Relaxed structures from a DFT study of acac adsorbed on Si-terminated NiSi2(111)

They can include metastable forms and reference structures, such as a clean host or a free molecule. Learned potentials proposed many of the starting structures, and made any amorphous part.

A slab (C5H7Ni36O2Si72), relaxed in rev-vdW-DF2 with the first 54 atoms held:
122
Lattice="11.5344 0 0 -5.7672 9.9891 0 0 0 27.5" pbc="T T F"
Si 0 2.22 6
Si 3.845 2.22 6
Si 7.69 2.22 6
Si -1.922 5.55 6
Si 1.922 5.55 6
Si 5.767 5.55 6
Si -3.845 8.879 6
Si 0 8.879 6
Si 3.845 8.879 6
Ni 1.922 1.11 6.785
Ni 5.767 1.11 6.785
Ni 9.612 1.11 6.785
Ni 0 4.44 6.785
Ni 3.845 4.44 6.785
Ni 7.69 4.44 6.785
Ni -1.922 7.769 6.785
Ni 1.922 7.769 6.785
Ni 5.767 7.769 6.785
Si 0 0 7.57
Si 3.845 0 7.57
Si 7.69 0 7.57
Si -1.922 3.33 7.57
Si 1.922 3.33 7.57
Si 5.767 3.33 7.57
Si -3.845 6.659 7.57
Si 0 6.659 7.57
Si 3.845 6.659 7.57
Si 1.922 1.11 9.139
Si 5.767 1.11 9.139
Si 9.612 1.11 9.139
Si 0 4.44 9.139
Si 3.845 4.44 9.139
Si 7.69 4.44 9.139
Si -1.922 7.769 9.139
Si 1.922 7.769 9.139
Si 5.767 7.769 9.139
Ni 0 0 9.924
Ni 3.845 0 9.924
Ni 7.69 0 9.924
Ni -1.922 3.33 9.924
Ni 1.922 3.33 9.924
Ni 5.767 3.33 9.924
Ni -3.845 6.659 9.924
Ni 0 6.659 9.924
Ni 3.845 6.659 9.924
Si 0 2.22 10.709
Si 3.845 2.22 10.709
Si 7.69 2.22 10.709
Si -1.922 5.55 10.709
Si 1.922 5.55 10.709
Si 5.767 5.55 10.709
Si -3.845 8.879 10.709
Si 0 8.879 10.709
Si 3.845 8.879 10.709
Si -1.885 3.309 12.277
Si 1.955 3.306 12.275
Si 5.795 3.309 12.277
Si -3.812 6.643 12.274
Si 0.042 6.639 12.27
Si 3.869 6.639 12.269
Si -5.733 9.968 12.278
Si -1.89 9.967 12.278
Si 1.956 9.967 12.272
Ni -1.872 5.537 13.046
Ni 5.789 5.537 13.045
Ni 0.037 2.198 13.063
Ni 3.877 2.197 13.063
Ni 7.724 2.192 13.056
Ni 1.959 5.518 13.083
Ni -3.809 8.856 13.066
Ni 0.04 8.853 13.061
Ni 3.877 8.853 13.061
Si 5.803 1.085 13.843
Si 9.652 1.086 13.841
Si 7.727 4.422 13.784
Si 1.96 1.085 13.857
Si 0.031 4.409 13.873
Si 3.891 4.409 13.873
Si -1.881 7.747 13.856
Si 1.96 7.74 13.857
Si 5.802 7.746 13.855
Si -1.859 5.54 15.435
Si 5.815 5.539 15.434
Si 0.067 8.846 15.441
Si 3.892 8.845 15.44
Si 0.07 2.176 15.459
Si 3.89 2.177 15.459
Si 7.747 2.188 15.454
Si 1.977 5.486 15.467
Si -3.788 8.838 15.455
Ni 7.745 4.441 16.032
Ni 5.827 1.076 16.14
Ni 9.668 1.075 16.137
Ni 1.98 1.067 16.166
Ni 0.032 4.385 16.19
Ni 3.924 4.386 16.187
Ni -1.856 7.749 16.168
Ni 1.98 7.718 16.168
Ni 5.816 7.748 16.166
Si 1.979 3.291 16.924
Si 5.889 3.281 16.916
Si 9.603 3.281 16.916
Si -3.789 6.597 16.899
Si 0.048 6.615 16.876
Si 3.909 6.615 16.876
Si -5.724 9.964 16.889
Si -1.853 9.965 16.89
Si 1.979 9.96 16.896
O 6.283 3.205 18.612
O 9.189 3.204 18.608
H -0.727 5.218 19.325
H 4.668 5.219 19.33
C 6.47 4.12 19.547
C 9.006 4.118 19.544
C 7.739 4.524 19.975
C -1.288 4.697 20.127
C 5.231 4.7 20.132
H -0.626 3.89 20.48
H 4.571 3.894 20.489
H 7.74 5.261 20.779
H -1.492 5.401 20.942
H 5.437 5.406 20.945

A slab (C5H7Ni36O2Si72), relaxed in rev-vdW-DF2 with the first 54 atoms held:
122
Lattice="11.5344 0 0 -5.7672 9.9891 0 0 0 27.5" pbc="T T F"
Si 0 2.22 6
Si 3.845 2.22 6
Si 7.69 2.22 6
Si -1.922 5.55 6
Si 1.922 5.55 6
Si 5.767 5.55 6
Si -3.845 8.879 6
Si 0 8.879 6
Si 3.845 8.879 6
Ni 1.922 1.11 6.785
Ni 5.767 1.11 6.785
Ni 9.612 1.11 6.785
Ni 0 4.44 6.785
Ni 3.845 4.44 6.785
Ni 7.69 4.44 6.785
Ni -1.922 7.769 6.785
Ni 1.922 7.769 6.785
Ni 5.767 7.769 6.785
Si 0 0 7.57
Si 3.845 0 7.57
Si 7.69 0 7.57
Si -1.922 3.33 7.57
Si 1.922 3.33 7.57
Si 5.767 3.33 7.57
Si -3.845 6.659 7.57
Si 0 6.659 7.57
Si 3.845 6.659 7.57
Si 1.922 1.11 9.139
Si 5.767 1.11 9.139
Si 9.612 1.11 9.139
Si 0 4.44 9.139
Si 3.845 4.44 9.139
Si 7.69 4.44 9.139
Si -1.922 7.769 9.139
Si 1.922 7.769 9.139
Si 5.767 7.769 9.139
Ni 0 0 9.924
Ni 3.845 0 9.924
Ni 7.69 0 9.924
Ni -1.922 3.33 9.924
Ni 1.922 3.33 9.924
Ni 5.767 3.33 9.924
Ni -3.845 6.659 9.924
Ni 0 6.659 9.924
Ni 3.845 6.659 9.924
Si 0 2.22 10.709
Si 3.845 2.22 10.709
Si 7.69 2.22 10.709
Si -1.922 5.55 10.709
Si 1.922 5.55 10.709
Si 5.767 5.55 10.709
Si -3.845 8.879 10.709
Si 0 8.879 10.709
Si 3.845 8.879 10.709
Si -1.892 3.309 12.28
Si 1.945 3.297 12.273
Si 5.811 3.307 12.284
Si 0.022 6.64 12.262
Si -3.806 6.663 12.283
Si 3.886 6.655 12.277
Si -5.738 9.973 12.28
Si -1.905 9.953 12.273
Si 1.953 9.967 12.28
Ni 3.873 2.163 13.037
Ni 1.938 5.542 13.033
Ni 0.023 8.844 13.05
Ni 0.034 2.201 13.06
Ni 7.729 2.192 13.063
Ni -1.884 5.535 13.06
Ni 5.826 5.553 13.054
Ni -3.825 8.876 13.113
Ni 3.878 8.861 13.065
Si 3.877 4.412 13.642
Si 5.805 1.073 13.825
Si 7.738 4.414 13.843
Si 1.956 7.753 13.84
Si 1.948 1.108 13.925
Si 9.661 1.086 13.869
Si 0.036 4.415 13.86
Si -1.899 7.75 13.874
Si 5.792 7.758 13.91
Si -1.847 5.52 15.441
Si 2.024 5.497 15.414
Si 0.053 8.82 15.426
Si 0.049 2.192 15.466
Si 3.905 2.152 15.452
Si 7.765 2.172 15.462
Si 5.877 5.557 15.481
Si 3.893 8.848 15.475
Si -3.819 8.886 15.514
Ni 4.004 4.373 15.827
Ni 5.837 1.031 16.108
Ni 7.786 4.404 16.138
Ni 1.981 7.71 16.132
Ni 9.671 1.077 16.176
Ni 0.097 4.408 16.163
Ni -1.892 7.748 16.184
Ni 5.787 7.746 16.243
Ni 1.975 1.153 16.269
Si 5.824 3.264 16.822
Si 0.049 6.628 16.847
Si -1.835 3.309 16.903
Si -3.807 6.609 16.923
Si 1.972 9.927 16.891
Si -5.719 9.98 16.946
Si -1.855 9.983 16.916
Si 2.157 3.49 17.016
Si 3.841 6.448 16.961
O 2.75 4.156 18.448
O 5.585 3.226 18.481
C 3.409 5.429 18.712
H 1.489 6.378 19.092
C 5.676 4.321 19.311
C 4.725 5.275 19.395
H 7.805 4.274 19.513
C 2.464 6.253 19.582
H 2.877 7.256 19.772
H 4.948 6.085 20.095
C 6.908 4.294 20.155
H 2.312 5.738 20.544
H 6.925 3.372 20.759
H 6.964 5.162 20.824

A slab (C5H7Ni36O2Si72), relaxed in rev-vdW-DF2 with the first 54 atoms held:
122
Lattice="11.5344 0 0 -5.7672 9.9891 0 0 0 27.5" pbc="T T F"
Si 0 2.22 6
Si 3.845 2.22 6
Si 7.69 2.22 6
Si -1.922 5.55 6
Si 1.922 5.55 6
Si 5.767 5.55 6
Si -3.845 8.879 6
Si 0 8.879 6
Si 3.845 8.879 6
Ni 1.922 1.11 6.785
Ni 5.767 1.11 6.785
Ni 9.612 1.11 6.785
Ni 0 4.44 6.785
Ni 3.845 4.44 6.785
Ni 7.69 4.44 6.785
Ni -1.922 7.769 6.785
Ni 1.922 7.769 6.785
Ni 5.767 7.769 6.785
Si 0 0 7.57
Si 3.845 0 7.57
Si 7.69 0 7.57
Si -1.922 3.33 7.57
Si 1.922 3.33 7.57
Si 5.767 3.33 7.57
Si -3.845 6.659 7.57
Si 0 6.659 7.57
Si 3.845 6.659 7.57
Si 1.922 1.11 9.139
Si 5.767 1.11 9.139
Si 9.612 1.11 9.139
Si 0 4.44 9.139
Si 3.845 4.44 9.139
Si 7.69 4.44 9.139
Si -1.922 7.769 9.139
Si 1.922 7.769 9.139
Si 5.767 7.769 9.139
Ni 0 0 9.924
Ni 3.845 0 9.924
Ni 7.69 0 9.924
Ni -1.922 3.33 9.924
Ni 1.922 3.33 9.924
Ni 5.767 3.33 9.924
Ni -3.845 6.659 9.924
Ni 0 6.659 9.924
Ni 3.845 6.659 9.924
Si 0 2.22 10.709
Si 3.845 2.22 10.709
Si 7.69 2.22 10.709
Si -1.922 5.55 10.709
Si 1.922 5.55 10.709
Si 5.767 5.55 10.709
Si -3.845 8.879 10.709
Si 0 8.879 10.709
Si 3.845 8.879 10.709
Si -1.905 3.317 12.276
Si 1.966 3.316 12.277
Si 5.794 3.308 12.271
Si 0.032 6.647 12.283
Si 3.9 6.634 12.279
Si 7.702 6.635 12.273
Si -5.737 9.968 12.277
Si -1.894 9.969 12.283
Si 1.95 9.966 12.282
Ni 0.034 2.203 13.037
Ni 7.713 2.205 13.047
Ni -1.918 5.54 13.035
Ni 1.986 5.536 13.04
Ni -3.824 8.851 13.05
Ni 3.881 2.204 13.061
Ni 5.81 5.5 13.117
Ni 0.028 8.863 13.062
Ni 3.887 8.853 13.053
Si 0.031 4.44 13.742
Si 1.958 1.084 13.819
Si 9.639 1.09 13.82
Si 5.803 1.099 13.874
Si 3.875 4.406 13.925
Si 7.746 4.396 13.943
Si -1.9 7.75 13.856
Si 5.801 7.736 13.872
Si 1.963 7.751 13.855
Si 0.055 2.223 15.42
Si -1.897 5.534 15.443
Si 2.011 5.53 15.45
Si 0.053 8.856 15.449
Si 3.892 2.181 15.474
Si 7.736 2.178 15.454
Si 5.83 5.46 15.52
Si -3.807 8.843 15.455
Si 3.907 8.84 15.459
Ni 0.053 4.5 15.96
Ni 1.96 1.081 16.083
Ni 9.661 1.082 16.078
Ni 5.816 1.072 16.176
Ni 5.821 7.699 16.164
Ni -1.888 7.76 16.155
Ni 1.989 7.756 16.155
Ni 3.864 4.366 16.265
Ni 7.806 4.355 16.288
Si 0.044 6.643 16.835
Si 5.825 3.273 16.947
Si -3.777 6.617 16.917
Si 3.884 6.624 16.916
Si -5.728 9.985 16.909
Si -1.915 9.983 16.9
Si 2.006 9.98 16.907
Si 1.776 3.274 17.016
Si -1.59 3.235 17.079
O -0.719 2.991 18.512
O -0.038 0.129 18.576
C 0.696 3.123 18.787
H 0.552 5.274 19.082
C 0.934 0.622 19.414
C 1.246 1.932 19.499
C 0.91 4.382 19.618
H -3.697 8.805 19.574
H 1.977 4.52 19.853
H 2.048 2.172 20.202
C -4.19 9.54 20.234
H 0.344 4.297 20.56
H -4.953 8.992 20.809
H -3.445 9.953 20.926

A slab (C5H7Ni36O2Si72), relaxed in rev-vdW-DF2 with the first 54 atoms held:
122
Lattice="11.5344 0 0 -5.7672 9.9891 0 0 0 27.5" pbc="T T F"
Si 0 2.22 6
Si 3.845 2.22 6
Si 7.69 2.22 6
Si -1.922 5.55 6
Si 1.922 5.55 6
Si 5.767 5.55 6
Si -3.845 8.879 6
Si 0 8.879 6
Si 3.845 8.879 6
Ni 1.922 1.11 6.785
Ni 5.767 1.11 6.785
Ni 9.612 1.11 6.785
Ni 0 4.44 6.785
Ni 3.845 4.44 6.785
Ni 7.69 4.44 6.785
Ni -1.922 7.769 6.785
Ni 1.922 7.769 6.785
Ni 5.767 7.769 6.785
Si 0 0 7.57
Si 3.845 0 7.57
Si 7.69 0 7.57
Si -1.922 3.33 7.57
Si 1.922 3.33 7.57
Si 5.767 3.33 7.57
Si -3.845 6.659 7.57
Si 0 6.659 7.57
Si 3.845 6.659 7.57
Si 1.922 1.11 9.139
Si 5.767 1.11 9.139
Si 9.612 1.11 9.139
Si 0 4.44 9.139
Si 3.845 4.44 9.139
Si 7.69 4.44 9.139
Si -1.922 7.769 9.139
Si 1.922 7.769 9.139
Si 5.767 7.769 9.139
Ni 0 0 9.924
Ni 3.845 0 9.924
Ni 7.69 0 9.924
Ni -1.922 3.33 9.924
Ni 1.922 3.33 9.924
Ni 5.767 3.33 9.924
Ni -3.845 6.659 9.924
Ni 0 6.659 9.924
Ni 3.845 6.659 9.924
Si 0 2.22 10.709
Si 3.845 2.22 10.709
Si 7.69 2.22 10.709
Si -1.922 5.55 10.709
Si 1.922 5.55 10.709
Si 5.767 5.55 10.709
Si -3.845 8.879 10.709
Si 0 8.879 10.709
Si 3.845 8.879 10.709
Si -1.887 3.306 12.276
Si 1.958 3.313 12.277
Si 5.798 3.309 12.274
Si -3.815 6.646 12.276
Si 0.035 6.641 12.27
Si 3.873 6.651 12.271
Si -5.729 9.974 12.275
Si -1.886 9.971 12.277
Si 1.962 9.961 12.271
Ni 7.725 2.181 13.045
Ni 5.787 5.538 13.044
Ni 0.038 2.201 13.062
Ni 3.882 2.2 13.065
Ni -1.883 5.532 13.053
Ni 1.957 5.537 13.066
Ni -3.808 8.862 13.064
Ni 0.042 8.853 13.067
Ni 3.894 8.866 13.086
Si 0.037 4.418 13.841
Si 3.881 4.422 13.85
Si 7.722 4.415 13.779
Si -1.885 7.747 13.844
Si 1.962 1.09 13.854
Si 5.808 1.084 13.851
Si 9.655 1.1 13.876
Si 5.818 7.744 13.876
Si 1.971 7.754 13.863
Si 7.73 2.17 15.434
Si -1.866 5.516 15.446
Si 1.981 5.534 15.446
Si 5.799 5.516 15.433
Si 0.071 8.839 15.447
Si 0.076 2.185 15.454
Si 3.916 2.196 15.45
Si -3.781 8.862 15.457
Si 3.932 8.867 15.471
Ni 7.715 4.392 16.025
Ni 0.059 4.411 16.14
Ni -1.86 7.734 16.144
Ni 1.991 1.083 16.164
Ni 5.823 1.064 16.162
Ni 9.681 1.114 16.195
Ni 3.89 4.413 16.161
Ni 5.859 7.731 16.192
Ni 2.006 7.753 16.178
Si 1.978 3.305 16.873
Si 5.848 3.312 16.897
Si -1.897 3.353 16.914
Si -3.757 6.572 16.916
Si 0.063 6.63 16.891
Si 3.93 6.629 16.892
Si -5.702 9.962 16.925
Si -1.861 9.952 16.874
Si 1.994 9.981 16.891
O -2.115 3.776 18.595
O -3.519 6.206 18.606
H 0.495 3.554 19.306
H -2.39 8.567 19.329
C -1.447 4.32 19.583
C -2.707 6.502 19.593
C -0.288 3.547 20.097
C -1.766 5.589 20.082
C -2.792 7.89 20.115
H -0.563 2.492 20.247
H -3.842 8.183 20.264
H -1.169 5.93 20.928
H 0.135 3.969 21.016
H -2.216 8.036 21.036
